Relaxed structures from a DFT study of SiH3(NMe2) adsorbed on bare Ru(0001)

They can include metastable forms and reference structures, such as a clean host or a free molecule. Learned potentials proposed many of the starting structures, and made any amorphous part.

A slab (C2H9NRu64Si), relaxed in r2SCAN+rVV10 with the first 32 atoms held:
77
Lattice="10.788 0 0 -5.394 9.3427 0 0 0 27" pbc="T T F"
Ru 0 1.557 5
Ru 2.697 1.557 5
Ru 5.394 1.557 5
Ru 8.091 1.557 5
Ru -1.349 3.893 5
Ru 1.349 3.893 5
Ru 4.045 3.893 5
Ru 6.743 3.893 5
Ru -2.697 6.229 5
Ru 0 6.229 5
Ru 2.697 6.229 5
Ru 5.394 6.229 5
Ru -4.045 8.564 5
Ru -1.349 8.564 5
Ru 1.349 8.564 5
Ru 4.045 8.564 5
Ru 1.349 0.779 7.126
Ru 4.045 0.779 7.126
Ru 6.743 0.779 7.126
Ru 9.44 0.779 7.126
Ru 0 3.114 7.126
Ru 2.697 3.114 7.126
Ru 5.394 3.114 7.126
Ru 8.091 3.114 7.126
Ru -1.349 5.45 7.126
Ru 1.349 5.45 7.126
Ru 4.045 5.45 7.126
Ru 6.743 5.45 7.126
Ru -2.697 7.786 7.126
Ru 0 7.786 7.126
Ru 2.697 7.786 7.126
Ru 5.394 7.786 7.126
Ru 2.709 1.55 9.242
Ru 5.4 1.551 9.241
Ru -1.342 3.882 9.226
Ru 1.355 3.897 9.239
Ru 4.055 3.89 9.243
Ru 6.753 3.896 9.238
Ru -2.687 6.223 9.248
Ru -4.045 8.563 9.242
Ru -1.341 8.563 9.245
Ru 1.365 8.561 9.242
Ru 0.014 1.551 9.253
Ru 8.096 1.552 9.251
Ru 0.006 6.222 9.254
Ru 2.706 6.222 9.255
Ru 5.402 6.221 9.254
Ru 4.053 8.555 9.251
Ru 1.342 0.793 11.287
Ru 4.049 0.805 11.282
Ru 6.762 0.794 11.285
Ru 9.445 0.758 11.295
Ru 0.045 3.075 11.306
Ru 2.692 3.113 11.289
Ru 5.407 3.115 11.291
Ru 8.052 3.077 11.31
Ru 1.377 5.445 11.301
Ru 4.05 5.439 11.3
Ru 6.729 5.44 11.298
Ru -2.713 7.79 11.303
Ru 0.027 7.796 11.305
Ru 2.711 7.783 11.291
Ru 5.389 7.785 11.29
Ru -1.344 5.468 11.402
H -1.339 3.906 12.3
H -2.637 8.306 13.299
H -0.081 8.39 13.274
Si -1.256 5.594 13.831
H 0.001 5.024 14.398
C -2.527 7.923 14.379
C -0.15 8.008 14.359
H -2.406 4.904 14.482
N -1.31 7.21 14.559
H -3.398 7.304 14.585
H 0.767 7.457 14.561
H -0.175 8.936 14.939
H -2.563 8.844 14.97

A slab (C2H9NRu64Si), relaxed in r2SCAN+rVV10 with the first 32 atoms held:
77
Lattice="10.788 0 0 -5.394 9.3427 0 0 0 27" pbc="T T F"
Ru 0 1.557 5
Ru 2.697 1.557 5
Ru 5.394 1.557 5
Ru 8.091 1.557 5
Ru -1.349 3.893 5
Ru 1.349 3.893 5
Ru 4.045 3.893 5
Ru 6.743 3.893 5
Ru -2.697 6.229 5
Ru 0 6.229 5
Ru 2.697 6.229 5
Ru 5.394 6.229 5
Ru -4.045 8.564 5
Ru -1.349 8.564 5
Ru 1.349 8.564 5
Ru 4.045 8.564 5
Ru 1.349 0.779 7.126
Ru 4.045 0.779 7.126
Ru 6.743 0.779 7.126
Ru 9.44 0.779 7.126
Ru 0 3.114 7.126
Ru 2.697 3.114 7.126
Ru 5.394 3.114 7.126
Ru 8.091 3.114 7.126
Ru -1.349 5.45 7.126
Ru 1.349 5.45 7.126
Ru 4.045 5.45 7.126
Ru 6.743 5.45 7.126
Ru -2.697 7.786 7.126
Ru 0 7.786 7.126
Ru 2.697 7.786 7.126
Ru 5.394 7.786 7.126
Ru 2.697 1.549 9.217
Ru 0.015 1.557 9.242
Ru 5.401 1.557 9.247
Ru 8.095 1.552 9.249
Ru 1.348 3.889 9.24
Ru 4.057 3.886 9.242
Ru 2.707 6.218 9.24
Ru -4.03 8.561 9.238
Ru -1.346 8.552 9.242
Ru 1.353 8.563 9.238
Ru 4.056 8.561 9.246
Ru -1.344 3.89 9.252
Ru 6.756 3.891 9.259
Ru -2.689 6.217 9.252
Ru 0.014 6.226 9.261
Ru 5.398 6.219 9.251
Ru 6.77 0.777 11.291
Ru 9.432 0.788 11.31
Ru -0.018 3.134 11.295
Ru 5.442 3.139 11.293
Ru 8.1 3.101 11.293
Ru -1.336 5.452 11.293
Ru 1.34 5.466 11.292
Ru 4.066 5.466 11.294
Ru 6.743 5.455 11.292
Ru -2.688 7.749 11.293
Ru 0.014 7.764 11.291
Ru 2.692 7.781 11.288
Ru 5.4 7.765 11.307
Ru 1.288 0.732 11.371
Ru 4.124 0.734 11.384
Ru 2.703 3.203 11.391
H 0.019 0.011 12.436
H 4.445 0.744 13.013
Si 2.724 1.568 13.049
H 2.875 3.463 13.023
N 2.596 1.49 14.738
H 1.502 3.279 14.878
H -1.826 8.975 14.856
C 2.945 0.284 15.469
C 1.744 2.403 15.482
H 0.804 1.918 15.774
H -3.346 9.068 15.762
H 3.503 0.542 16.375
H 2.255 2.74 16.389

A slab (C2H9NRu64Si), relaxed in r2SCAN+rVV10 with the first 32 atoms held:
77
Lattice="10.788 0 0 -5.394 9.3427 0 0 0 27" pbc="T T F"
Ru 0 1.557 5
Ru 2.697 1.557 5
Ru 5.394 1.557 5
Ru 8.091 1.557 5
Ru -1.349 3.893 5
Ru 1.349 3.893 5
Ru 4.045 3.893 5
Ru 6.743 3.893 5
Ru -2.697 6.229 5
Ru 0 6.229 5
Ru 2.697 6.229 5
Ru 5.394 6.229 5
Ru -4.045 8.564 5
Ru -1.349 8.564 5
Ru 1.349 8.564 5
Ru 4.045 8.564 5
Ru 1.349 0.779 7.126
Ru 4.045 0.779 7.126
Ru 6.743 0.779 7.126
Ru 9.44 0.779 7.126
Ru 0 3.114 7.126
Ru 2.697 3.114 7.126
Ru 5.394 3.114 7.126
Ru 8.091 3.114 7.126
Ru -1.349 5.45 7.126
Ru 1.349 5.45 7.126
Ru 4.045 5.45 7.126
Ru 6.743 5.45 7.126
Ru -2.697 7.786 7.126
Ru 0 7.786 7.126
Ru 2.697 7.786 7.126
Ru 5.394 7.786 7.126
Ru 2.709 1.55 9.241
Ru 5.399 1.551 9.241
Ru -1.341 3.881 9.226
Ru 1.355 3.898 9.239
Ru 4.054 3.89 9.243
Ru 6.753 3.896 9.238
Ru -4.044 8.563 9.242
Ru -1.341 8.563 9.246
Ru 1.365 8.562 9.242
Ru 0.014 1.55 9.253
Ru 8.095 1.551 9.252
Ru -2.685 6.223 9.253
Ru 0.007 6.222 9.25
Ru 2.706 6.222 9.254
Ru 5.402 6.22 9.255
Ru 4.054 8.555 9.251
Ru 1.34 0.793 11.286
Ru 4.053 0.805 11.282
Ru 6.759 0.792 11.286
Ru 9.445 0.758 11.295
Ru 0.046 3.078 11.306
Ru 2.692 3.113 11.29
Ru 5.407 3.115 11.29
Ru 8.052 3.075 11.309
Ru 1.376 5.443 11.299
Ru 4.047 5.439 11.3
Ru 6.728 5.443 11.301
Ru -2.713 7.793 11.304
Ru 0.027 7.793 11.305
Ru 2.711 7.783 11.291
Ru 5.389 7.785 11.29
Ru -1.348 5.467 11.403
H -1.343 3.905 12.302
H -0.056 8.32 13.293
H -2.609 8.388 13.279
Si -1.412 5.597 13.833
H -2.652 5.008 14.417
C -0.157 7.934 14.374
C -2.534 8.005 14.363
H -0.243 4.925 14.47
N -1.369 7.214 14.559
H 0.72 7.319 14.573
H -3.447 7.448 14.567
H -2.514 8.932 14.945
H -0.122 8.855 14.964

A slab (C2H9NRu64Si), relaxed in r2SCAN+rVV10 with the first 32 atoms held:
77
Lattice="10.788 0 0 -5.394 9.3427 0 0 0 27" pbc="T T F"
Ru 0 1.557 5
Ru 2.697 1.557 5
Ru 5.394 1.557 5
Ru 8.091 1.557 5
Ru -1.349 3.893 5
Ru 1.349 3.893 5
Ru 4.045 3.893 5
Ru 6.743 3.893 5
Ru -2.697 6.229 5
Ru 0 6.229 5
Ru 2.697 6.229 5
Ru 5.394 6.229 5
Ru -4.045 8.564 5
Ru -1.349 8.564 5
Ru 1.349 8.564 5
Ru 4.045 8.564 5
Ru 1.349 0.779 7.126
Ru 4.045 0.779 7.126
Ru 6.743 0.779 7.126
Ru 9.44 0.779 7.126
Ru 0 3.114 7.126
Ru 2.697 3.114 7.126
Ru 5.394 3.114 7.126
Ru 8.091 3.114 7.126
Ru -1.349 5.45 7.126
Ru 1.349 5.45 7.126
Ru 4.045 5.45 7.126
Ru 6.743 5.45 7.126
Ru -2.697 7.786 7.126
Ru 0 7.786 7.126
Ru 2.697 7.786 7.126
Ru 5.394 7.786 7.126
Ru 0.007 1.546 9.223
Ru 5.402 1.556 9.239
Ru 8.105 1.555 9.249
Ru -1.349 3.891 9.244
Ru 1.365 3.891 9.241
Ru 0.008 6.219 9.238
Ru 2.7 6.221 9.25
Ru 5.402 6.215 9.248
Ru -4.044 8.559 9.238
Ru -1.344 8.564 9.243
Ru 1.359 8.564 9.244
Ru 4.056 8.559 9.235
Ru 2.7 1.558 9.25
Ru 4.059 3.889 9.256
Ru 6.745 3.892 9.255
Ru -2.686 6.219 9.251
Ru 4.072 0.78 11.309
Ru 6.727 0.783 11.31
Ru 2.732 3.136 11.295
Ru 5.398 3.106 11.291
Ru 8.067 3.134 11.295
Ru -1.36 5.473 11.288
Ru 1.366 5.474 11.291
Ru 4.047 5.452 11.291
Ru 6.75 5.453 11.292
Ru -2.691 7.768 11.304
Ru 0.003 7.777 11.286
Ru 2.698 7.769 11.305
Ru 5.396 7.754 11.289
Ru 1.4 0.746 11.374
Ru 9.394 0.739 11.375
Ru 0.007 3.205 11.383
H 2.675 0.021 12.421
H 8.106 0.017 12.426
H 0.016 3.461 13.033
Si 0.01 1.606 13.065
H 5.556 8.751 14.632
N -0.009 1.499 14.755
H -0.201 3.549 15.158
C 0.064 0.191 15.387
C -0.14 2.599 15.688
H 4.554 9.336 15.973
H 0.931 0.135 16.054
H -1.046 2.484 16.294
H 0.721 2.635 16.365

A slab (C2H9NRu64Si), relaxed in rev-vdW-DF2 with the first 32 atoms held:
77
Lattice="10.8452 0 0 -5.4226 9.3922 0 0 0 27.1431" pbc="T T F"
Ru 0 1.565 5.026
Ru 2.711 1.565 5.026
Ru 5.423 1.565 5.026
Ru 8.134 1.565 5.026
Ru -1.356 3.914 5.026
Ru 1.356 3.914 5.026
Ru 4.066 3.914 5.026
Ru 6.779 3.914 5.026
Ru -2.711 6.262 5.026
Ru 0 6.262 5.026
Ru 2.711 6.262 5.026
Ru 5.423 6.262 5.026
Ru -4.066 8.609 5.026
Ru -1.356 8.609 5.026
Ru 1.356 8.609 5.026
Ru 4.066 8.609 5.026
Ru 1.356 0.783 7.164
Ru 4.066 0.783 7.164
Ru 6.779 0.783 7.164
Ru 9.49 0.783 7.164
Ru 0 3.131 7.164
Ru 2.711 3.131 7.164
Ru 5.423 3.131 7.164
Ru 8.134 3.131 7.164
Ru -1.356 5.479 7.164
Ru 1.356 5.479 7.164
Ru 4.066 5.479 7.164
Ru 6.779 5.479 7.164
Ru -2.711 7.827 7.164
Ru 0 7.827 7.164
Ru 2.711 7.827 7.164
Ru 5.423 7.827 7.164
Ru 0.006 1.554 9.273
Ru 2.714 1.567 9.298
Ru 5.43 1.565 9.287
Ru 8.145 1.565 9.296
Ru -1.357 3.913 9.292
Ru 1.371 3.913 9.289
Ru 4.077 3.909 9.303
Ru 6.781 3.912 9.303
Ru -2.701 6.252 9.298
Ru 0.006 6.253 9.286
Ru 2.713 6.254 9.297
Ru 5.43 6.252 9.296
Ru -4.067 8.605 9.286
Ru -1.352 8.61 9.291
Ru 1.364 8.61 9.292
Ru 4.076 8.603 9.283
Ru 0.002 7.817 11.349
Ru 9.446 0.745 11.432
Ru 1.406 0.751 11.428
Ru 4.093 0.785 11.37
Ru 6.761 0.787 11.371
Ru 5.426 3.123 11.352
Ru 0.006 3.22 11.437
Ru 2.746 3.152 11.357
Ru 8.108 3.15 11.357
Ru -1.367 5.503 11.35
Ru 1.372 5.504 11.352
Ru 4.068 5.481 11.352
Ru 6.784 5.482 11.353
Ru -2.706 7.809 11.365
Ru 2.711 7.809 11.365
Ru 5.424 7.796 11.352
H 2.698 0.015 12.484
H 8.143 0.014 12.487
Si 0.002 1.611 13.136
H 0 3.476 13.102
H 5.357 8.794 14.713
N 0.005 1.508 14.838
H 0.078 3.579 15.227
C -0.028 0.196 15.474
C 0.055 2.624 15.768
H 0.873 0.04 16.093
H 9.926 0.098 16.119
H -0.829 2.62 16.429
H 0.958 2.562 16.402

A slab (C2H9NRu64Si), relaxed in vdW-DF2 with the first 32 atoms held:
77
Lattice="11.1785 0 0 -5.5893 9.6809 0 0 0 27.9774" pbc="T T F"
Ru 0 1.613 5.181
Ru 2.795 1.613 5.181
Ru 5.589 1.613 5.181
Ru 8.384 1.613 5.181
Ru -1.398 4.034 5.181
Ru 1.398 4.034 5.181
Ru 4.191 4.034 5.181
Ru 6.987 4.034 5.181
Ru -2.795 6.455 5.181
Ru 0 6.455 5.181
Ru 2.795 6.455 5.181
Ru 5.589 6.455 5.181
Ru -4.191 8.874 5.181
Ru -1.398 8.874 5.181
Ru 1.398 8.874 5.181
Ru 4.191 8.874 5.181
Ru 1.398 0.807 7.384
Ru 4.191 0.807 7.384
Ru 6.987 0.807 7.384
Ru 9.782 0.807 7.384
Ru 0 3.227 7.384
Ru 2.795 3.227 7.384
Ru 5.589 3.227 7.384
Ru 8.384 3.227 7.384
Ru -1.398 5.647 7.384
Ru 1.398 5.647 7.384
Ru 4.191 5.647 7.384
Ru 6.987 5.647 7.384
Ru -2.795 8.068 7.384
Ru 0 8.068 7.384
Ru 2.795 8.068 7.384
Ru 5.589 8.068 7.384
Ru 0.007 1.602 9.558
Ru 2.796 1.613 9.585
Ru 5.596 1.614 9.57
Ru 8.397 1.611 9.583
Ru -1.396 4.033 9.58
Ru 1.409 4.032 9.578
Ru 4.203 4.031 9.587
Ru 6.988 4.033 9.586
Ru -2.784 6.444 9.582
Ru 0.006 6.446 9.57
Ru 2.796 6.446 9.581
Ru 5.596 6.443 9.579
Ru -4.192 8.871 9.571
Ru -1.393 8.875 9.576
Ru 1.406 8.875 9.577
Ru 4.202 8.871 9.567
Ru 4.223 0.811 11.718
Ru 6.966 0.816 11.721
Ru 5.593 3.214 11.696
Ru 2.836 3.255 11.699
Ru 8.352 3.254 11.698
Ru -1.408 5.674 11.694
Ru 1.414 5.674 11.697
Ru 4.19 5.653 11.696
Ru 6.995 5.653 11.697
Ru -2.791 8.045 11.712
Ru 2.798 8.045 11.713
Ru 5.589 8.028 11.694
Ru 0.001 8.055 11.693
Ru 1.448 0.774 11.798
Ru 9.737 0.767 11.797
Ru 0.004 3.317 11.801
H 2.791 0.013 12.819
H 8.38 0.013 12.822
Si 0.009 1.648 13.523
H 0.003 3.435 13.519
H 5.696 9.078 15.121
N -0.012 1.511 15.237
H -0.139 3.578 15.678
C 0.025 0.18 15.876
C -0.116 2.622 16.199
H 10.291 0.006 16.458
H 0.887 0.103 16.548
H -1.03 2.529 16.796
H 0.742 2.618 16.882
